Relaxed crystal structures

RbAgSe (Pnma), relaxed in r2SCAN+rVV10:
{"group": "Pnma", "cell": {"a": 11.392, "b": 5.966, "c": 6.577}, "sites": [["Rb", "4c", 0.1572, 0.25, 0.468], ["Ag", "4a", 0, 0, 0], ["Se", "4c", 0.4047, 0.25, 0.7512]]}

KAuSe (Cmme), relaxed in r2SCAN+rVV10:
{"group": "Cmme", "cell": {"a": 9.81, "b": 7.801, "c": 4.914}, "sites": [["K", "4a", 0.25, 0, 0], ["Au", "4d", 0, 0, 0.5], ["Se", "4g", 0, 0.25, 0.2058]]}

NaAuSe (Cmme), relaxed in r2SCAN+rVV10:
{"group": "Cmme", "cell": {"a": 8.501, "b": 7.32, "c": 4.921}, "sites": [["Na", "4a", 0.25, 0, 0], ["Au", "4d", 0, 0, 0.5], ["Se", "4g", 0, 0.25, 0.1761]]}

LiAuSe (Cmme), relaxed in r2SCAN+rVV10:
{"group": "Cmme", "cell": {"a": 7.268, "b": 6.605, "c": 5.302}, "sites": [["Li", "4a", 0.25, 0, 0], ["Au", "4d", 0, 0, 0.5], ["Se", "4g", 0, 0.25, 0.1635]]}

NaAuSe (Pmma), relaxed in r2SCAN+rVV10:
{"group": "Pmma", "cell": {"a": 7.99, "b": 4.391, "c": 4.315}, "sites": [["Na", "2f", 0.25, 0.5, 0.7811], ["Au", "2a", 0, 0, 0], ["Se", "2e", 0.25, 0, 0.3201]]}

KAuSe (Pmma), relaxed in r2SCAN+rVV10:
{"group": "Pmma", "cell": {"a": 7.681, "b": 4.916, "c": 4.895}, "sites": [["K", "2f", 0.25, 0.5, 0.7488], ["Au", "2a", 0, 0, 0], ["Se", "2e", 0.25, 0, 0.3017]]}

NaAuSe (Pnma), relaxed in r2SCAN+rVV10:
{"group": "Pnma", "cell": {"a": 9.63, "b": 5.781, "c": 5.339}, "sites": [["Na", "4c", 0.1389, 0.25, 0.4544], ["Au", "4a", 0, 0, 0], ["Se", "4c", 0.3683, 0.25, 0.7904]]}

NaAuSe (I4/mmm), relaxed in r2SCAN+rVV10:
{"group": "I4/mmm", "cell": {"a": 11.034, "c": 5.672}, "sites": [["Na", "8j", 0.196, 0.5, 0], ["Au", "8h", 0.1586, 0.1586, 0], ["Se", "8i", 0.3098, 0, 0]]}
